Relaxed structures from a DFT study of SiHN(CH3)2 adsorbed on Co/Si-terminated CoSi(100)

They can include metastable forms and reference structures, such as a clean host or a free molecule. Learned potentials proposed many of the starting structures, and made any amorphous part.

A slab (C2Co48H7NSi49), relaxed in rev-vdW-DF2 with the first 48 atoms held:
107
Lattice="12.4992 0 0 -3.1248 9.3744 0 0 0 25" pbc="T T F"
Co 0 2.219 6
Co 6.25 2.219 6
Co 3.125 5.344 6
Co 9.374 5.344 6
Co 0 8.469 6
Co 6.25 8.469 6
Si 0.983 0 6.055
Si 7.232 0 6.055
Si 4.107 3.125 6.055
Si 10.357 3.125 6.055
Si 0.983 6.25 6.055
Si 7.232 6.25 6.055
Si 4.687 0.58 6.874
Si 10.937 0.58 6.874
Co 2.468 1.562 6.929
Co 8.718 1.562 6.929
Si 1.562 3.704 6.874
Si 7.812 3.704 6.874
Co -0.657 4.687 6.929
Co 5.593 4.687 6.929
Si -1.562 6.829 6.874
Si 4.687 6.829 6.874
Co 2.468 7.812 6.929
Co 8.718 7.812 6.929
Co 4.687 2.468 8.21
Co 10.937 2.468 8.21
Co 1.562 5.593 8.21
Co 7.812 5.593 8.21
Co -1.562 8.718 8.21
Co 4.687 8.718 8.21
Si 0.58 1.562 8.264
Si 6.829 1.562 8.264
Si 3.704 4.687 8.264
Si 9.954 4.687 8.264
Si 0.58 7.812 8.264
Si 6.829 7.812 8.264
Co 5.344 0 9.139
Co 11.594 0 9.139
Si 3.125 0.983 9.084
Si 9.374 0.983 9.084
Co 2.219 3.125 9.139
Co 8.469 3.125 9.139
Si 0 4.107 9.084
Si 6.25 4.107 9.084
Co -0.906 6.25 9.139
Co 5.344 6.25 9.139
Si 3.125 7.232 9.084
Si 9.374 7.232 9.084
Co 0.011 2.215 10.424
Co 6.258 2.211 10.421
Co 3.136 5.343 10.423
Co 9.39 5.353 10.424
Co 0.009 8.465 10.427
Co 6.264 8.463 10.426
Si 0.984 0.001 10.494
Si 4.105 3.125 10.491
Si 10.358 3.13 10.483
Si 0.985 6.251 10.494
Si 7.231 6.255 10.495
Si 4.11 9.37 10.492
Si 4.693 0.571 11.305
Si 10.945 0.569 11.31
Co 2.486 1.538 11.319
Co 8.736 1.53 11.303
Si 1.565 3.711 11.296
Si 7.814 3.677 11.297
Co -0.645 4.673 11.311
Co 5.602 4.661 11.307
Si -1.547 6.825 11.306
Si 4.695 6.82 11.304
Co 2.495 7.788 11.309
Co 8.736 7.807 11.366
Co 4.736 2.496 12.604
Co 10.97 2.481 12.595
Co 1.602 5.617 12.619
Co 7.825 5.562 12.592
Co 4.748 8.744 12.617
Co -1.458 8.741 12.654
Si 6.858 1.55 12.833
Si 0.592 1.616 12.774
Si 3.733 4.68 12.849
Si 0.649 7.791 12.835
Si 10.007 4.621 12.854
Si 6.86 7.801 12.86
Co 2.196 3.092 13.403
Co 8.463 3.052 13.412
Co -0.942 6.238 13.437
Co 5.337 6.201 13.402
Si 9.379 6.993 13.436
Co 2.223 9.331 13.408
Si 3.241 0.975 13.492
Si 9.467 0.951 13.474
Si 0.076 4.102 13.502
Si 6.327 4.054 13.478
Si 3.226 7.206 13.484
Co 8.523 9.331 13.511
Si -2.223 8.788 14.723
H 11.878 0.221 15.057
H 0.129 7.753 15.775
N -1.6 8.845 16.305
C -0.305 8.268 16.645
H 0.403 9.05 16.973
H -0.119 0.519 17.115
C 0.855 0.119 17.424
H -0.417 7.531 17.459
H 1.466 0.955 17.809
H -2.431 8.775 18.247

A slab (C2Co48H7NSi49), relaxed in rev-vdW-DF2 with the first 48 atoms held:
107
Lattice="12.4992 0 0 -3.1248 9.3744 0 0 0 25" pbc="T T F"
Co 0 2.219 6
Co 6.25 2.219 6
Co 3.125 5.344 6
Co 9.374 5.344 6
Co 0 8.469 6
Co 6.25 8.469 6
Si 0.983 0 6.055
Si 7.232 0 6.055
Si 4.107 3.125 6.055
Si 10.357 3.125 6.055
Si 0.983 6.25 6.055
Si 7.232 6.25 6.055
Si 4.687 0.58 6.874
Si 10.937 0.58 6.874
Co 2.468 1.562 6.929
Co 8.718 1.562 6.929
Si 1.562 3.704 6.874
Si 7.812 3.704 6.874
Co -0.657 4.687 6.929
Co 5.593 4.687 6.929
Si -1.562 6.829 6.874
Si 4.687 6.829 6.874
Co 2.468 7.812 6.929
Co 8.718 7.812 6.929
Co 4.687 2.468 8.21
Co 10.937 2.468 8.21
Co 1.562 5.593 8.21
Co 7.812 5.593 8.21
Co -1.562 8.718 8.21
Co 4.687 8.718 8.21
Si 0.58 1.562 8.264
Si 6.829 1.562 8.264
Si 3.704 4.687 8.264
Si 9.954 4.687 8.264
Si 0.58 7.812 8.264
Si 6.829 7.812 8.264
Co 5.344 0 9.139
Co 11.594 0 9.139
Si 3.125 0.983 9.084
Si 9.374 0.983 9.084
Co 2.219 3.125 9.139
Co 8.469 3.125 9.139
Si 0 4.107 9.084
Si 6.25 4.107 9.084
Co -0.906 6.25 9.139
Co 5.344 6.25 9.139
Si 3.125 7.232 9.084
Si 9.374 7.232 9.084
Co -0.003 2.216 10.442
Co 6.264 2.212 10.43
Co 3.131 5.344 10.42
Co 9.384 5.343 10.431
Co 0.019 8.463 10.421
Co 6.262 8.477 10.422
Si 7.234 0.001 10.496
Si 4.109 3.126 10.485
Si 10.35 3.116 10.518
Si 0.98 6.25 10.496
Si 7.233 6.258 10.493
Si -2.139 9.367 10.488
Si 4.693 0.568 11.307
Si 10.956 0.577 11.297
Co 2.498 1.536 11.293
Co 8.746 1.536 11.333
Si 1.566 3.699 11.301
Si 7.809 3.715 11.287
Co -0.647 4.643 11.334
Co 5.599 4.671 11.291
Si -1.557 6.806 11.309
Si 4.692 6.823 11.298
Co 2.489 7.792 11.311
Co 8.732 7.791 11.317
Co 4.722 2.501 12.604
Co 1.606 5.616 12.609
Co 7.859 5.642 12.615
Co -1.496 8.717 12.591
Co 4.726 8.728 12.618
Co 10.955 2.429 12.747
Si 0.679 1.528 12.8
Si 6.833 1.559 12.82
Si 3.732 4.683 12.844
Si 0.622 7.797 12.848
Si 9.984 4.687 12.868
Si 6.883 7.813 12.885
Co 2.212 3.079 13.402
Co 8.425 3.116 13.354
Si 6.326 4.096 13.434
Co -0.905 6.197 13.413
Co 5.335 6.212 13.399
Co 2.211 9.33 13.422
Co 8.562 9.317 13.401
Si 9.34 0.865 13.507
Si 3.22 0.955 13.483
Si 0.096 4.066 13.499
Si 3.211 7.194 13.473
Si 9.482 7.207 13.513
Si 11.306 1.506 14.868
N 9.521 1.093 15.439
H 8.83 3.114 15.37
H 6.872 8.449 15.86
C 8.718 2.198 15.999
H 7.655 1.918 16.056
H -0.572 2.183 16.059
H 5.212 8.947 16.325
C 6.267 9.261 16.286
H 9.085 2.462 17.006
H 9.748 0.107 17.306

A slab (C2Co48H7NSi49), relaxed in rev-vdW-DF2 with the first 48 atoms held:
107
Lattice="12.4992 0 0 -3.1248 9.3744 0 0 0 25" pbc="T T F"
Co 0 2.219 6
Co 6.25 2.219 6
Co 3.125 5.344 6
Co 9.374 5.344 6
Co 0 8.469 6
Co 6.25 8.469 6
Si 0.983 0 6.055
Si 7.232 0 6.055
Si 4.107 3.125 6.055
Si 10.357 3.125 6.055
Si 0.983 6.25 6.055
Si 7.232 6.25 6.055
Si 4.687 0.58 6.874
Si 10.937 0.58 6.874
Co 2.468 1.562 6.929
Co 8.718 1.562 6.929
Si 1.562 3.704 6.874
Si 7.812 3.704 6.874
Co -0.657 4.687 6.929
Co 5.593 4.687 6.929
Si -1.562 6.829 6.874
Si 4.687 6.829 6.874
Co 2.468 7.812 6.929
Co 8.718 7.812 6.929
Co 4.687 2.468 8.21
Co 10.937 2.468 8.21
Co 1.562 5.593 8.21
Co 7.812 5.593 8.21
Co -1.562 8.718 8.21
Co 4.687 8.718 8.21
Si 0.58 1.562 8.264
Si 6.829 1.562 8.264
Si 3.704 4.687 8.264
Si 9.954 4.687 8.264
Si 0.58 7.812 8.264
Si 6.829 7.812 8.264
Co 5.344 0 9.139
Co 11.594 0 9.139
Si 3.125 0.983 9.084
Si 9.374 0.983 9.084
Co 2.219 3.125 9.139
Co 8.469 3.125 9.139
Si 0 4.107 9.084
Si 6.25 4.107 9.084
Co -0.906 6.25 9.139
Co 5.344 6.25 9.139
Si 3.125 7.232 9.084
Si 9.374 7.232 9.084
Co 0.016 2.21 10.423
Co 6.259 2.213 10.421
Co 3.136 5.342 10.425
Co 9.385 5.342 10.424
Co 0.011 8.486 10.437
Co 6.261 8.458 10.425
Si 0.989 0.004 10.508
Si 4.112 3.123 10.49
Si 10.352 3.114 10.479
Si 7.238 6.248 10.498
Si 0.981 6.269 10.474
Si 4.104 9.37 10.494
Si 10.949 0.538 11.3
Si 4.69 0.584 11.315
Co 8.729 1.527 11.308
Si 1.574 3.703 11.302
Si 7.821 3.692 11.299
Co -0.65 4.673 11.283
Co 5.627 4.659 11.301
Si -1.536 6.815 11.323
Si 4.69 6.819 11.303
Co 2.475 7.792 11.318
Co 8.753 7.768 11.331
Co 2.468 1.584 11.368
Co 10.947 2.433 12.582
Co 4.729 2.498 12.619
Co 1.648 5.617 12.604
Co 7.875 5.612 12.623
Co -1.521 8.728 12.634
Co 4.731 8.733 12.609
Si 6.858 1.546 12.847
Si 3.751 4.655 12.779
Si 9.984 4.678 12.845
Si 0.596 7.846 12.844
Si 6.856 7.785 12.844
Si 0.624 1.512 12.875
Si -0.045 3.955 13.335
Co 8.47 3.068 13.392
Co 5.332 6.19 13.4
Co 2.196 9.346 13.422
Co 8.47 9.292 13.415
Si 9.457 0.916 13.47
Si 3.202 1.005 13.532
Si 6.354 4.07 13.471
Co -0.799 6.117 13.482
Si 3.215 7.203 13.492
Si 9.518 7.165 13.509
Co 2.143 3.143 13.562
Si 1.115 5.577 14.811
N 1.908 3.986 15.454
H 3.853 4.856 15.548
H 0.07 2.985 15.874
H 1.536 6.58 15.865
C 3.183 4.237 16.163
C 1.044 3.174 16.345
H 3.687 3.279 16.369
H 1.53 2.205 16.542
H 2.997 4.762 17.118
H 0.879 3.695 17.306

A slab (C2Co48H7NSi49), relaxed in rev-vdW-DF2 with the first 48 atoms held:
107
Lattice="12.4992 0 0 -3.1248 9.3744 0 0 0 25" pbc="T T F"
Co 0 2.219 6
Co 6.25 2.219 6
Co 3.125 5.344 6
Co 9.374 5.344 6
Co 0 8.469 6
Co 6.25 8.469 6
Si 0.983 0 6.055
Si 7.232 0 6.055
Si 4.107 3.125 6.055
Si 10.357 3.125 6.055
Si 0.983 6.25 6.055
Si 7.232 6.25 6.055
Si 4.687 0.58 6.874
Si 10.937 0.58 6.874
Co 2.468 1.562 6.929
Co 8.718 1.562 6.929
Si 1.562 3.704 6.874
Si 7.812 3.704 6.874
Co -0.657 4.687 6.929
Co 5.593 4.687 6.929
Si -1.562 6.829 6.874
Si 4.687 6.829 6.874
Co 2.468 7.812 6.929
Co 8.718 7.812 6.929
Co 4.687 2.468 8.21
Co 10.937 2.468 8.21
Co 1.562 5.593 8.21
Co 7.812 5.593 8.21
Co -1.562 8.718 8.21
Co 4.687 8.718 8.21
Si 0.58 1.562 8.264
Si 6.829 1.562 8.264
Si 3.704 4.687 8.264
Si 9.954 4.687 8.264
Si 0.58 7.812 8.264
Si 6.829 7.812 8.264
Co 5.344 0 9.139
Co 11.594 0 9.139
Si 3.125 0.983 9.084
Si 9.374 0.983 9.084
Co 2.219 3.125 9.139
Co 8.469 3.125 9.139
Si 0 4.107 9.084
Si 6.25 4.107 9.084
Co -0.906 6.25 9.139
Co 5.344 6.25 9.139
Si 3.125 7.232 9.084
Si 9.374 7.232 9.084
Co 0.011 2.219 10.423
Co 6.265 2.228 10.424
Co 3.139 5.338 10.426
Co 9.384 5.34 10.427
Co 0.008 8.461 10.421
Co 6.261 8.465 10.424
Si 0.98 0 10.491
Si 7.234 0.005 10.483
Si 4.106 3.13 10.495
Si 10.36 3.127 10.494
Si 0.986 6.245 10.493
Si 7.234 6.251 10.492
Si 4.69 0.551 11.297
Si 10.939 0.587 11.297
Co 2.477 1.536 11.307
Co 8.729 1.549 11.312
Si 1.57 3.695 11.304
Si 7.827 3.7 11.305
Co -0.629 4.663 11.309
Si -1.557 6.821 11.305
Si 4.697 6.818 11.311
Co 2.488 7.779 11.304
Co 8.736 7.788 11.318
Co 5.61 4.682 11.365
Co 4.699 2.436 12.592
Co 10.976 2.493 12.62
Co 1.624 5.619 12.618
Co 7.915 5.616 12.649
Co -1.514 8.746 12.605
Co 4.721 8.73 12.596
Si 0.608 1.555 12.849
Si 10.022 4.667 12.836
Si 0.608 7.799 12.833
Si 6.843 7.864 12.774
Si 6.883 1.495 12.854
Si 3.736 4.677 12.861
Co 2.212 3.077 13.401
Co 8.431 3.116 13.44
Si 6.251 3.864 13.434
Co -0.902 6.206 13.409
Co 2.214 9.301 13.412
Co 8.446 9.342 13.404
Si 3.202 0.928 13.478
Si 9.45 0.978 13.504
Si 0.101 4.081 13.485
Co 5.403 6.205 13.512
Si 3.22 7.199 13.475
Si 9.489 7.224 13.493
Si 7.155 5.641 14.722
H 5.644 6.467 15.058
H 9.421 4.452 15.788
N 7.794 5.698 16.298
C 9.062 5.062 16.632
H 9.836 5.814 16.87
H 6.24 6.891 17.087
C 7.199 6.452 17.393
H 8.936 4.398 17.505
H 7.869 7.271 17.71
H 7.022 5.794 18.262

A slab (C2Co48H7NSi49), relaxed in rev-vdW-DF2 with the first 48 atoms held:
107
Lattice="12.4992 0 0 -3.1248 9.3744 0 0 0 25" pbc="T T F"
Co 0 2.219 6
Co 6.25 2.219 6
Co 3.125 5.344 6
Co 9.374 5.344 6
Co 0 8.469 6
Co 6.25 8.469 6
Si 0.983 0 6.055
Si 7.232 0 6.055
Si 4.107 3.125 6.055
Si 10.357 3.125 6.055
Si 0.983 6.25 6.055
Si 7.232 6.25 6.055
Si 4.687 0.58 6.874
Si 10.937 0.58 6.874
Co 2.468 1.562 6.929
Co 8.718 1.562 6.929
Si 1.562 3.704 6.874
Si 7.812 3.704 6.874
Co -0.657 4.687 6.929
Co 5.593 4.687 6.929
Si -1.562 6.829 6.874
Si 4.687 6.829 6.874
Co 2.468 7.812 6.929
Co 8.718 7.812 6.929
Co 4.687 2.468 8.21
Co 10.937 2.468 8.21
Co 1.562 5.593 8.21
Co 7.812 5.593 8.21
Co -1.562 8.718 8.21
Co 4.687 8.718 8.21
Si 0.58 1.562 8.264
Si 6.829 1.562 8.264
Si 3.704 4.687 8.264
Si 9.954 4.687 8.264
Si 0.58 7.812 8.264
Si 6.829 7.812 8.264
Co 5.344 0 9.139
Co 11.594 0 9.139
Si 3.125 0.983 9.084
Si 9.374 0.983 9.084
Co 2.219 3.125 9.139
Co 8.469 3.125 9.139
Si 0 4.107 9.084
Si 6.25 4.107 9.084
Co -0.906 6.25 9.139
Co 5.344 6.25 9.139
Si 3.125 7.232 9.084
Si 9.374 7.232 9.084
Co 0.014 2.213 10.426
Co 6.259 2.215 10.427
Co 3.136 5.34 10.424
Co 9.383 5.336 10.421
Co 0.016 8.478 10.424
Co 6.261 8.468 10.423
Si 0.981 0.005 10.495
Si 7.235 0.002 10.494
Si 4.109 3.125 10.494
Si 10.36 3.12 10.493
Si 7.23 6.25 10.491
Si 0.984 6.254 10.483
Si 4.702 0.575 11.305
Si 10.945 0.57 11.304
Co 8.745 1.538 11.309
Si 1.571 3.693 11.31
Si 7.818 3.696 11.305
Co -0.638 4.655 11.304
Co 5.61 4.662 11.319
Si -1.56 6.801 11.297
Si 4.69 6.836 11.296
Co 2.48 7.798 11.311
Co 8.727 7.785 11.307
Co 2.486 1.558 11.366
Co 10.998 2.494 12.617
Co 1.595 5.606 12.595
Co 7.86 5.621 12.604
Co -1.55 8.687 12.592
Co 4.727 8.742 12.619
Co 4.792 2.491 12.654
Si 6.898 1.541 12.835
Si 3.717 4.74 12.774
Si 9.983 4.674 12.833
Si 6.858 7.805 12.849
Si 0.61 1.552 12.861
Si 0.633 7.745 12.854
Si 3.129 0.742 13.435
Co 8.473 3.081 13.408
Co -0.912 6.177 13.412
Co 5.321 6.217 13.403
Co 8.462 9.326 13.402
Co 2.183 9.363 13.437
Si 9.476 0.956 13.484
Co 2.275 3.081 13.512
Si 0.093 4.075 13.474
Si 6.365 4.1 13.493
Si 3.201 7.226 13.502
Si 9.452 7.178 13.478
Si 4.027 2.534 14.723
H 2.505 3.342 15.058
H 6.37 1.477 15.772
N 4.649 2.578 16.307
C 5.942 1.996 16.642
H 6.655 2.775 16.967
H 3.008 3.629 17.121
C 3.982 3.228 17.428
H 5.828 1.261 17.459
H 4.596 4.061 17.813
H 3.822 2.508 18.249
